Relaxed structures from a DFT study of these cases:
- a Ga dangling bond (backed by three N) with added F near the interface of Al2SiO5 on GaN(0001)
- a Ga dangling bond (backed by three N) near the interface of Al2SiO5 on GaN(0001)

They can include metastable forms and reference structures, such as a clean host or a free molecule. Learned potentials proposed many of the starting structures, and made any amorphous part.

A periodic cell (Al30FGa75H4N75O76Si15, charge +4, net moment 1 μB), relaxed in r2SCAN:
276
Lattice="11.4785 0 0 -0.4415 11.47 0 0.5053 -0.5656 23.5528" pbc="T T T"
N 3.589 0.943 0.022
N 0.456 1.704 0
N 2.696 3.99 0.046
N 10.329 7.864 0.042
N 8.085 5.571 0.074
N 7.155 8.599 0.275
Ga -0.415 11.357 0.3
Ga 8.412 0.743 0.464
Ga 5.383 1.511 0.514
Ga 10.656 3.048 0.548
Ga 7.569 3.749 0.52
Ga 4.51 4.53 0.538
Ga 3.687 7.565 0.514
Ga 5.809 9.932 0.522
Ga 2.259 2.218 0.606
Ga 1.421 5.321 0.57
Ga 9.889 6.032 0.563
Ga 6.687 6.773 0.645
Ga 0.618 8.357 0.617
Ga 8.952 9.073 0.605
Ga 2.825 10.578 0.563
N 10.676 11.228 2.222
N 8.398 0.72 2.462
N 5.378 1.479 2.492
N 7.607 3.747 2.5
N 4.54 4.525 2.52
N 1.434 5.308 2.547
N 9.83 6.069 2.542
N 3.632 7.57 2.519
N 5.864 9.894 2.523
N 2.834 10.628 2.545
N 2.382 2.272 2.575
N 10.669 3.027 2.562
N 6.717 6.777 2.592
N 0.585 8.357 2.573
N 8.896 9.043 2.566
N 0.539 0.099 3.052
Ga 0.637 2.009 3.095
Ga 6.655 0.205 3.171
Ga 3.662 0.939 3.195
Ga 8.891 2.472 3.155
Ga 5.842 3.253 3.156
Ga 2.807 4.076 3.165
Ga 11.142 4.839 3.183
Ga 8.063 5.525 3.175
Ga 4.95 6.294 3.175
Ga 1.907 7.054 3.216
Ga 10.279 7.839 3.202
Ga 7.121 8.553 3.181
Ga 4.138 9.326 3.176
Ga 9.039 10.809 3.211
Ga 1.247 9.972 3.339
N 6.731 0.175 5.131
N 8.927 2.455 5.114
N 5.829 3.23 5.119
N 2.755 4.001 5.135
N 11.16 4.776 5.137
N 8.06 5.519 5.135
N 4.952 6.297 5.13
N 7.156 8.585 5.138
N 4.082 9.348 5.144
N 9.355 10.884 5.118
N 3.63 0.919 5.157
F 0.571 1.821 5.193
N 1.887 7.043 5.166
N 10.283 7.843 5.156
N 1.048 10.063 5.243
Ga 8.477 0.691 5.818
Ga 5.432 1.449 5.798
Ga 7.571 3.749 5.779
Ga 4.542 4.54 5.794
Ga 1.448 5.272 5.822
Ga 9.809 6.07 5.784
Ga 6.712 6.793 5.779
Ga 3.655 7.566 5.819
Ga 8.9 9.054 5.805
Ga 5.84 9.854 5.807
Ga 2.581 2.293 5.924
Ga 10.506 3.166 5.874
Ga 0.574 8.263 5.874
Ga 2.807 10.607 5.89
Ga 11.078 11.092 5.885
N 8.496 0.677 7.743
N 5.381 1.45 7.734
N 10.697 2.972 7.737
N 7.604 3.717 7.72
N 4.502 4.501 7.733
N 9.836 6.028 7.716
N 6.706 6.783 7.72
N 8.936 9.087 7.737
N 11.572 -0.11 7.761
N 2.315 2.2 7.794
N 1.442 5.266 7.754
N 3.645 7.551 7.756
N 0.565 8.338 7.805
N 5.835 9.852 7.75
N 2.762 10.602 7.82
Ga 8.052 5.522 8.328
Ga 6.712 0.175 8.373
Ga 0.525 1.684 8.396
Ga 8.919 2.455 8.411
Ga 5.821 3.239 8.389
Ga 11.163 4.773 8.401
Ga 4.948 6.272 8.435
Ga 1.899 7.049 8.437
Ga 10.264 7.812 8.399
Ga 7.161 8.559 8.383
Ga 9.334 10.855 8.445
Ga 3.658 0.897 8.465
Ga 2.761 4.022 8.451
Ga 4.088 9.303 8.464
Ga 1.009 10.111 8.511
N 8.069 5.524 10.242
N 6.702 0.198 10.291
N 0.501 1.675 10.338
N 8.946 2.466 10.348
N 5.807 3.247 10.324
N 11.169 4.743 10.328
N 10.278 7.801 10.323
N 7.161 8.541 10.309
N 3.63 0.896 10.405
N 2.741 3.993 10.393
N 4.931 6.242 10.386
N 1.886 7.048 10.358
N 4.077 9.276 10.403
N 9.318 10.854 10.384
N 0.978 10.153 10.495
Ga 2.279 2.19 10.915
Ga 7.593 3.774 10.868
Ga 9.82 6.023 10.88
Ga 6.717 6.758 10.915
Ga 5.851 9.847 10.921
Ga 8.438 0.682 10.978
Ga 5.397 1.449 10.954
Ga 10.698 2.987 10.994
Ga 1.435 5.293 11.008
Ga 0.552 8.308 10.976
Ga 8.906 9.025 11.037
Ga 11.488 -0.081 11.064
Ga 4.503 4.491 11.097
Ga 2.817 10.563 11.145
Ga 3.632 7.508 11.158
H 9.095 8.897 12.549
O 6.226 10.17 12.62
O 7.575 3.772 12.708
O 9.785 5.648 12.71
O 6.828 6.362 12.693
O 8.342 0.991 12.85
O 5.443 1.764 12.807
O 2.218 2.051 12.762
O 0.797 8.165 12.78
O 11.089 0.327 12.912
O 11.103 3.13 12.879
O 1.202 5.429 12.896
O 3.546 7.071 12.931
O 3.339 10.352 12.895
O 4.149 4.117 12.958
Al 7.107 2.192 13.4
Al 0.602 1.75 13.542
Al 11.141 4.808 13.495
Al 8.183 5.368 13.519
Al 3.851 2.185 13.631
Al 9.508 0.092 13.895
Al 2.185 6.587 13.874
Si 0.516 8.783 14.235
Si 6.462 9.993 14.167
Al 6.331 6.984 14.309
O 8.156 10.014 14.313
O 1.294 10.184 14.427
Si 2.85 10.734 14.374
Si 4.289 4.693 14.502
O 3.436 0.828 14.636
O 8.108 6.934 14.646
O 5.93 8.584 14.723
O 10.492 8.775 14.726
O 8.841 4.399 14.853
O 5.582 5.519 14.877
Al 8.823 8.491 15.028
O 6.391 -0.286 15.096
O 7.099 2.416 15.059
O 1.211 7.534 15.118
O 0.782 1.777 15.22
O 4.077 3.185 15.182
O 2.977 5.47 15.17
O 11.255 5.243 15.265
O 9.782 0.754 15.426
O 3.513 10.221 15.842
Si 9.825 4.77 15.999
Al 0.123 6.779 16.455
Al 1.054 0.829 16.576
Si 6.681 2.445 16.552
Al 5.114 11.064 16.601
Al 9.572 1.614 16.834
Al 3.642 2.406 16.829
O 8.567 8.646 16.753
O 5.34 1.517 16.883
O 10.153 3.409 16.887
O 9.729 6.12 16.911
O 0.725 10.574 16.896
Al 2.79 5.051 17.034
O 1.793 3.511 17.102
O 2.677 0.975 17.307
O 6.661 3.878 17.252
O 7.876 1.64 17.435
Al 2.623 10.624 17.383
O 1.462 6.177 17.474
O 11.165 8.116 17.52
O 6.473 10.069 17.649
O 6.666 6.833 17.674
Al 0.255 3.256 17.822
O 4.06 3.922 17.788
O 3.88 6.667 17.811
O 11.238 1.397 17.878
Si 8.043 9.65 17.893
Al 8.412 6.833 18.03
Si 0.38 9.432 18.021
O 2.011 9.072 18.241
O 4.174 10.805 18.181
O 8.887 11.018 18.237
Al 2.362 7.339 18.511
Al 5.622 4.13 18.617
Si 5.336 6.961 18.558
O 8.199 8.461 19.09
Al 10.677 0.117 19.205
Al 7.493 1.711 19.214
O 8.813 5.44 19.237
Al 5.42 10.165 19.201
O 11.249 4.082 19.279
O 11.238 10.21 19.257
O 5.084 8.363 19.39
O 9.008 2.621 19.56
O 5.505 5.642 19.586
O 6.987 0.097 19.708
O 6.231 2.827 19.675
Si 9.655 4.179 19.727
O 2.068 7.007 20.144
O 10.666 0.939 20.834
Al 7.985 8.449 20.867
O 5.384 10.2 21.107
O 1.404 2.632 21.233
O 8.046 10.174 21.246
O 1.741 -0.345 21.312
O 9.997 3.827 21.346
O 2.328 4.801 21.305
O 11.469 5.992 21.322
O 3.017 9.118 21.308
Si 7.185 -0.326 21.407
O 7.551 1.591 21.401
O 4.573 2.608 21.39
O 6.53 7.615 21.446
O 9.349 7.622 21.448
O 0.315 8.637 21.417
Al 9.372 2.116 21.465
Si 6.196 2.891 21.493
Al 0.392 4.287 21.451
O 6.765 4.413 21.509
Al 5.842 5.928 21.498
Si 2.611 6.398 21.507
O 4.205 6.747 21.481
Al 4.714 8.547 21.489
Al 0.823 1.053 21.644
Al 3.027 3.256 21.742
Si 1.585 9.6 21.74
Si 10.865 7.365 21.819
H 9.577 10.213 22.455
H 4.07 0.364 22.552
H 8.552 5.01 22.607
N 7.155 -0.317 23.293
N 2.362 6.553 23.334
N 9.441 1.94 23.393
N 6.308 2.691 23.396
N 11.698 4.205 23.46
N 5.499 5.721 23.497
N 4.628 8.77 23.475
N 1.527 9.583 23.539
N 9.779 10.294 23.457

A periodic cell (Al30FGa75H4N75O76Si15, charge +2, net moment 1 μB), relaxed in r2SCAN:
276
Lattice="11.4785 0 0 -0.4415 11.47 0 0.5053 -0.5656 23.5528" pbc="T T T"
N 3.596 0.938 0.005
N 1.014 10.154 0.041
N 9.334 10.885 0.007
N 0.474 1.687 0.087
N 2.71 4 0.052
N 8.086 5.576 0.06
N 10.301 7.875 0.058
Ga 8.426 0.75 0.443
Ga 5.389 1.518 0.47
Ga 7.572 3.767 0.523
Ga 4.528 4.549 0.542
Ga 6.709 6.878 0.541
Ga 3.648 7.547 0.502
Ga 5.878 9.822 0.481
Ga 2.285 2.229 0.618
Ga 10.673 3.043 0.604
Ga 1.426 5.323 0.599
Ga 9.879 6.037 0.584
Ga 8.881 9.072 0.629
Ga 2.848 10.565 0.555
Ga -0.378 11.359 0.577
Ga 0.598 8.355 0.654
N 8.365 0.732 2.439
N 5.374 1.482 2.463
N 7.614 3.756 2.504
N 4.545 4.532 2.526
N 6.714 6.794 2.533
N 3.619 7.573 2.522
N 5.866 9.884 2.491
N 2.841 10.637 2.531
N 10.694 11.264 2.471
N 2.4 2.292 2.571
N 10.686 3.022 2.598
N 1.432 5.314 2.57
N 9.831 6.073 2.555
N 0.575 8.382 2.601
N 8.873 9.029 2.576
Ga 6.641 0.198 3.14
Ga 0.662 1.969 3.089
Ga 8.893 2.464 3.149
Ga 5.845 3.25 3.139
Ga 4.961 6.309 3.144
Ga 3.659 0.945 3.179
Ga 2.813 4.086 3.17
Ga 11.14 4.838 3.198
Ga 8.045 5.546 3.152
Ga 1.897 7.072 3.225
Ga 10.266 7.858 3.209
Ga 7.113 8.547 3.171
Ga 4.139 9.332 3.153
Ga 9.017 10.81 3.198
Ga 1.245 10.027 3.344
N 0.505 0.148 3.494
N 6.706 0.179 5.114
N 8.925 2.454 5.115
N 5.826 3.228 5.113
N 2.77 4.014 5.142
N 8.048 5.524 5.126
N 4.954 6.301 5.117
N 7.138 8.571 5.136
N 4.093 9.347 5.133
N 9.258 10.846 5.122
N 3.619 0.921 5.15
N 11.147 4.799 5.152
N 1.889 7.029 5.176
N 10.272 7.847 5.165
F 0.625 2.026 5.283
N 1.096 9.987 5.265
Ga 11.086 11.146 5.609
Ga 8.454 0.687 5.804
Ga 5.42 1.449 5.785
Ga 7.57 3.751 5.762
Ga 4.546 4.548 5.779
Ga 1.447 5.27 5.817
Ga 9.795 6.079 5.776
Ga 6.703 6.795 5.773
Ga 3.654 7.569 5.801
Ga 8.882 9.056 5.799
Ga 5.84 9.855 5.792
Ga 2.575 2.303 5.917
Ga 10.504 3.177 5.87
Ga 0.569 8.25 5.874
Ga 2.812 10.598 5.877
N 11.572 -0.084 7.618
N 8.482 0.692 7.735
N 5.382 1.456 7.732
N 10.685 2.988 7.742
N 7.598 3.728 7.714
N 4.503 4.512 7.73
N 9.823 6.034 7.717
N 6.702 6.793 7.724
N 3.643 7.56 7.75
N 8.925 9.091 7.736
N 5.832 9.861 7.747
N 2.322 2.211 7.795
N 1.436 5.273 7.755
N 0.553 8.335 7.809
N 2.768 10.613 7.814
Ga 0.516 1.674 8.345
Ga 8.043 5.529 8.324
Ga 6.713 0.179 8.372
Ga 8.912 2.464 8.402
Ga 5.819 3.245 8.377
Ga 2.758 4.029 8.437
Ga 11.155 4.782 8.392
Ga 4.945 6.284 8.426
Ga 1.893 7.061 8.425
Ga 10.25 7.82 8.385
Ga 7.158 8.573 8.382
Ga 0.98 10.143 8.428
Ga 9.363 10.878 8.368
Ga 3.658 0.906 8.454
Ga 4.085 9.313 8.455
N 8.06 5.529 10.246
N 6.706 0.204 10.299
N 0.498 1.682 10.309
N 8.94 2.478 10.348
N 5.806 3.254 10.319
N 11.163 4.758 10.324
N 10.262 7.809 10.311
N 7.158 8.556 10.315
N 9.327 10.877 10.33
N 3.635 0.909 10.401
N 2.735 4.007 10.383
N 4.928 6.257 10.385
N 1.879 7.064 10.351
N 4.078 9.288 10.4
N 0.97 10.175 10.445
Ga 2.273 2.199 10.888
Ga 7.588 3.779 10.875
Ga 9.812 6.035 10.873
Ga 6.715 6.771 10.915
Ga 0.538 8.335 10.937
Ga 5.849 9.858 10.935
Ga 11.484 -0.071 11.039
Ga 8.452 0.688 10.968
Ga 5.402 1.457 10.954
Ga 10.7 2.995 10.971
Ga 1.429 5.31 10.992
Ga 8.912 9.058 11.014
Ga 4.499 4.5 11.073
Ga 3.622 7.523 11.147
Ga 2.804 10.574 11.12
H 9.115 9.005 12.53
O 6.216 10.164 12.646
O 2.217 2.058 12.741
O 7.566 3.774 12.721
O 9.775 5.65 12.707
O 6.838 6.385 12.698
O 0.697 8.216 12.744
O 5.459 1.764 12.816
O 11.083 0.329 12.905
O 8.354 0.982 12.854
O 11.104 3.136 12.865
O 4.156 4.123 12.93
O 1.195 5.445 12.883
O 3.519 7.101 12.922
O 3.327 10.37 12.879
Al 7.125 2.188 13.424
Al 0.601 1.752 13.521
Al 11.138 4.815 13.481
Al 8.18 5.382 13.522
Al 3.852 2.176 13.607
Al 9.51 0.091 13.925
Al 2.194 6.564 13.881
Si 0.494 8.784 14.223
Si 6.469 9.981 14.191
Al 6.343 6.991 14.323
O 8.162 10 14.34
O 1.299 10.17 14.421
Si 2.848 10.733 14.368
Si 4.304 4.682 14.476
O 3.423 0.832 14.621
O 8.111 6.962 14.663
O 5.913 8.58 14.743
O 10.492 8.77 14.789
O 8.799 4.424 14.87
O 5.589 5.516 14.854
O 6.418 -0.31 15.141
O 7.182 2.337 15.096
O 4.101 3.173 15.143
O 2.984 5.447 15.133
O 1.202 7.524 15.08
Al 8.822 8.502 15.121
O 0.774 1.757 15.197
O 11.229 5.247 15.244
O 9.774 0.734 15.474
O 3.525 10.237 15.837
Si 9.805 4.788 16
Al 0.099 6.795 16.448
Al 5.578 -0.395 16.64
Al 1.034 0.825 16.569
Si 6.702 2.409 16.58
Al 3.639 2.393 16.785
O 8.558 8.656 16.844
O 5.334 1.502 16.853
Al 9.546 1.619 16.878
O 10.146 3.411 16.86
O 9.732 6.143 16.91
O 0.724 10.574 16.871
O 1.79 3.508 17.029
Al 2.794 5.049 17.007
O 6.643 3.873 17.198
O 2.669 0.977 17.287
O 1.458 6.18 17.415
Al 2.633 10.64 17.372
O 7.856 1.609 17.519
O 11.18 8.13 17.532
O 4.044 3.889 17.74
O 3.87 6.603 17.682
O 6.661 6.8 17.683
Al 0.264 3.265 17.772
O 6.501 10.082 17.771
O 11.243 1.402 17.875
Si 0.405 9.446 18.017
Al 8.4 6.837 18.108
Si 8.061 9.599 18.061
O 2.04 9.081 18.188
O 4.181 10.829 18.197
Al 2.401 7.346 18.432
O 8.896 10.982 18.373
Si 5.292 6.915 18.509
Al 5.601 4.107 18.571
O 11.311 4.148 19.204
O 8.821 5.391 19.194
O 8.181 8.384 19.212
Al 5.379 10.086 19.219
Al 10.71 0.133 19.255
O 4.908 8.318 19.261
O 11.318 10.257 19.257
Al 7.552 1.741 19.365
O 9.144 2.62 19.469
O 5.382 5.599 19.532
O 6.217 2.838 19.622
Si 9.728 4.177 19.664
O 7.021 0.115 19.924
O 2.07 7.005 20.039
O 10.678 0.944 20.89
O 5.368 10.024 21.071
Al 7.972 8.203 21.204
O 1.766 -0.33 21.344
O 7.662 1.955 21.337
O 1.414 2.589 21.306
O 10.094 3.895 21.298
O 2.334 4.74 21.266
O 9.447 7.292 21.272
O 6.353 7.512 21.274
O 2.952 9.084 21.348
O 8.075 9.972 21.312
O 4.617 2.608 21.397
Si 6.747 10.859 21.448
Al 9.431 2.195 21.501
Si 6.247 2.943 21.481
Al 0.463 4.258 21.523
O 6.709 4.486 21.481
Al 5.679 5.891 21.467
O 0.352 6.063 21.489
Si 2.403 6.369 21.474
O 4.044 6.685 21.493
Al 4.624 8.431 21.491
O 0.254 8.683 21.452
Al 0.818 1.02 21.746
Al 3.063 3.231 21.752
Si 1.546 9.618 21.803
Si 10.909 7.343 21.854
H 4.055 0.367 22.537
H 9.758 10.233 22.544
H 8.571 5.022 22.591
N 7.161 -0.315 23.228
N 9.468 1.963 23.413
N 6.322 2.711 23.404
N 2.322 6.542 23.371
N 11.698 4.195 23.497
N 5.483 5.736 23.497
N 7.731 8.054 23.467
N 4.636 8.745 23.469

A periodic cell (Al30FGa75H4N75O76Si15, charge +3, net moment 2 μB), relaxed in r2SCAN:
276
Lattice="11.4785 0 0 -0.4415 11.47 0 0.5053 -0.5656 23.5528" pbc="T T T"
N 3.585 0.919 0.014
N 0.461 1.679 0.048
N 1.006 10.119 0.004
N 2.694 3.975 0.054
N 8.071 5.558 0.067
N 10.287 7.856 0.053
Ga -0.413 11.334 0.342
Ga 8.416 0.732 0.452
Ga 5.381 1.501 0.474
Ga 7.558 3.744 0.526
Ga 4.51 4.525 0.546
Ga 3.636 7.535 0.492
Ga 5.841 9.828 0.516
Ga 2.829 10.547 0.546
Ga 2.269 2.205 0.616
Ga 10.659 3.029 0.58
Ga 1.409 5.3 0.581
Ga 9.875 6.01 0.567
Ga 6.685 6.826 0.581
Ga 0.586 8.33 0.637
Ga 8.906 9.059 0.667
N 10.677 11.216 2.259
N 8.393 0.71 2.458
N 5.381 1.462 2.471
N 7.608 3.743 2.509
N 4.538 4.517 2.532
N 9.825 6.063 2.548
N 3.618 7.561 2.52
N 5.865 9.874 2.507
N 2.831 10.617 2.538
N 2.389 2.264 2.585
N 10.669 3.015 2.588
N 1.427 5.293 2.562
N 6.715 6.787 2.553
N 0.572 8.349 2.592
N 8.89 9.037 2.603
N 0.543 0.095 3.083
Ga 0.645 2.003 3.104
Ga 5.84 3.24 3.144
Ga 6.649 0.188 3.157
Ga 3.668 0.926 3.186
Ga 8.884 2.463 3.158
Ga 2.808 4.07 3.172
Ga 11.135 4.832 3.192
Ga 8.047 5.53 3.162
Ga 4.953 6.295 3.152
Ga 1.901 7.044 3.219
Ga 10.272 7.831 3.22
Ga 7.114 8.541 3.187
Ga 4.135 9.314 3.162
Ga 9.031 10.806 3.228
Ga 1.25 9.962 3.344
N 6.732 0.171 5.123
N 8.925 2.451 5.119
N 5.829 3.224 5.113
N 2.755 3.997 5.141
N 11.155 4.774 5.145
N 8.056 5.521 5.129
N 4.955 6.296 5.119
N 7.154 8.583 5.144
N 4.082 9.347 5.137
N 9.354 10.883 5.132
N 3.633 0.915 5.152
F 0.574 1.818 5.209
N 1.886 7.038 5.171
N 10.281 7.841 5.171
N 1.049 10.06 5.25
Ga 8.476 0.689 5.824
Ga 5.435 1.447 5.791
Ga 7.569 3.75 5.773
Ga 4.545 4.539 5.785
Ga 1.447 5.268 5.824
Ga 9.803 6.066 5.786
Ga 6.71 6.792 5.779
Ga 3.658 7.563 5.811
Ga 8.898 9.053 5.815
Ga 5.837 9.853 5.804
Ga 2.585 2.288 5.925
Ga 10.504 3.162 5.877
Ga 0.576 8.261 5.878
Ga 2.81 10.605 5.89
Ga 11.08 11.091 5.894
N 8.504 0.681 7.747
N 5.385 1.457 7.726
N 10.7 2.974 7.739
N 7.608 3.724 7.715
N 4.506 4.504 7.727
N 9.838 6.03 7.718
N 6.711 6.789 7.72
N 3.65 7.555 7.749
N 8.938 9.089 7.749
N 5.834 9.861 7.746
N 11.571 -0.108 7.771
N 2.319 2.2 7.795
N 1.442 5.266 7.753
N 0.572 8.342 7.806
N 2.764 10.608 7.82
Ga 8.055 5.528 8.331
Ga 6.716 0.185 8.368
Ga 0.527 1.688 8.402
Ga 8.921 2.463 8.416
Ga 5.826 3.245 8.389
Ga 2.765 4.026 8.447
Ga 11.165 4.775 8.404
Ga 4.953 6.276 8.428
Ga 1.905 7.048 8.432
Ga 10.274 7.812 8.399
Ga 7.155 8.569 8.387
Ga 3.667 0.902 8.468
Ga 4.089 9.307 8.464
Ga 1.012 10.116 8.517
Ga 9.333 10.856 8.464
N 8.078 5.54 10.243
N 6.714 0.22 10.274
N 0.505 1.684 10.342
N 8.952 2.482 10.349
N 5.816 3.259 10.322
N 11.171 4.749 10.327
N 1.899 7.044 10.347
N 10.304 7.804 10.319
N 7.15 8.561 10.313
N 3.644 0.907 10.406
N 2.745 4.002 10.387
N 4.941 6.251 10.373
N 4.077 9.286 10.4
N 9.316 10.851 10.412
N 0.981 10.164 10.498
Ga 2.288 2.199 10.912
Ga 7.599 3.792 10.881
Ga 9.829 6.032 10.89
Ga 6.721 6.77 10.915
Ga 5.849 9.874 10.925
Ga 8.438 0.702 10.994
Ga 5.413 1.459 10.969
Ga 10.702 2.998 11.007
Ga 1.434 5.296 11.013
Ga 0.579 8.311 10.976
Ga 8.91 9.01 11.034
Ga 11.491 -0.069 11.078
Ga 4.51 4.504 11.088
Ga 3.642 7.513 11.15
Ga 2.823 10.576 11.152
H 9.037 8.676 12.512
O 6.052 10.374 12.612
O 7.576 3.823 12.718
O 9.79 5.668 12.719
O 6.837 6.393 12.691
O 8.364 1.078 12.845
O 5.462 1.812 12.812
O 2.233 2.079 12.757
O 0.952 8.182 12.769
O 11.097 0.37 12.91
O 11.106 3.151 12.888
O 4.158 4.151 12.937
O 1.176 5.447 12.893
O 3.566 7.05 12.913
O 3.325 10.4 12.9
Al 7.121 2.25 13.427
Al 0.62 1.777 13.541
Al 11.126 4.823 13.531
Al 8.19 5.422 13.54
Al 3.868 2.23 13.624
Al 2.159 6.638 13.834
Al 9.514 0.169 13.907
O 8.148 10.083 14.049
Si 6.459 10.08 14.11
Si 0.55 8.821 14.202
Al 6.343 7.039 14.299
O 1.328 10.21 14.443
Si 2.874 10.779 14.391
Si 4.282 4.753 14.476
O 10.491 8.87 14.499
O 3.462 0.877 14.644
O 8.12 7.02 14.633
O 5.929 8.651 14.612
O 8.801 4.456 14.884
O 5.568 5.586 14.862
Al 8.835 8.614 14.884
O 7.133 2.406 15.092
O 2.951 5.5 15.127
O 1.167 7.547 15.1
O 6.477 -0.271 15.161
O 0.797 1.768 15.209
O 4.09 3.237 15.154
O 11.205 5.256 15.299
O 9.755 0.765 15.473
O 3.554 10.27 15.851
Si 9.773 4.769 16.064
Al 0.094 6.776 16.448
O 8.618 9.179 16.466
Al 5.609 -0.372 16.647
Al 1.071 0.868 16.595
Si 6.689 2.45 16.582
Al 3.659 2.404 16.776
O 5.327 1.53 16.855
O 10.108 3.408 16.939
O 0.75 10.614 16.885
Al 9.507 1.379 17.014
O 1.751 3.531 17.041
Al 2.764 5.05 16.993
O 9.685 6.138 16.969
O 6.63 3.905 17.226
O 2.7 0.999 17.314
O 1.45 6.195 17.441
O 11.152 8.172 17.414
Al 2.651 10.655 17.392
O 7.796 1.622 17.531
O 3.881 6.631 17.705
O 6.693 6.811 17.734
Al 11.71 3.269 17.79
O 4.019 3.902 17.753
O 6.519 10.13 17.755
O 11.3 1.411 17.915
Si 8.13 9.701 17.857
Si 0.385 9.45 17.974
O 9.358 -0.281 18.238
Al 8.417 6.766 18.221
O 2.019 9.082 18.195
O 4.203 10.824 18.215
Al 2.399 7.353 18.441
Si 5.307 6.918 18.527
Al 5.573 4.1 18.585
O 8.406 8.459 18.883
Al 10.741 0.149 19.248
Al 5.43 10.084 19.208
O 11.253 10.209 19.231
O 11.32 4.1 19.295
O 8.806 5.338 19.279
O 4.947 8.315 19.315
Al 7.526 1.722 19.362
O 9.137 2.561 19.497
O 6.201 2.828 19.642
O 5.383 5.595 19.553
Si 9.713 4.115 19.701
O 7.076 0.081 19.934
O 2.056 6.998 20.053
O 10.671 0.916 20.902
O 5.347 10.04 21.081
O 1.726 -0.367 21.335
O 1.426 2.577 21.264
O 10.057 3.843 21.336
O 2.324 4.732 21.265
O 9.39 7.305 21.295
O 6.35 7.487 21.319
O 2.955 9.071 21.318
O 8.032 9.879 21.331
O 7.633 1.927 21.361
O 4.606 2.584 21.416
Al 0.441 4.237 21.44
Al 4.625 8.424 21.443
O 0.237 8.649 21.433
Al 9.404 2.15 21.508
Si 6.233 2.921 21.483
O 6.698 4.463 21.507
Al 5.668 5.863 21.466
O 0.285 6.03 21.462
Si 2.415 6.355 21.471
O 4.046 6.674 21.501
Si 6.742 10.828 21.453
Al 7.922 8.146 21.621
Al 0.823 1.025 21.701
Al 3.054 3.22 21.745
Si 10.877 7.32 21.835
Si 1.539 9.575 21.757
H 4.055 0.353 22.544
H 9.613 10.18 22.484
H 8.544 4.993 22.599
N 7.157 -0.342 23.246
N 9.449 1.933 23.427
N 6.307 2.692 23.422
N 2.309 6.522 23.361
N 11.689 4.174 23.475
N 5.469 5.715 23.51
N 4.624 8.733 23.465
N 9.786 10.282 23.489
N 7.722 8.034 23.55
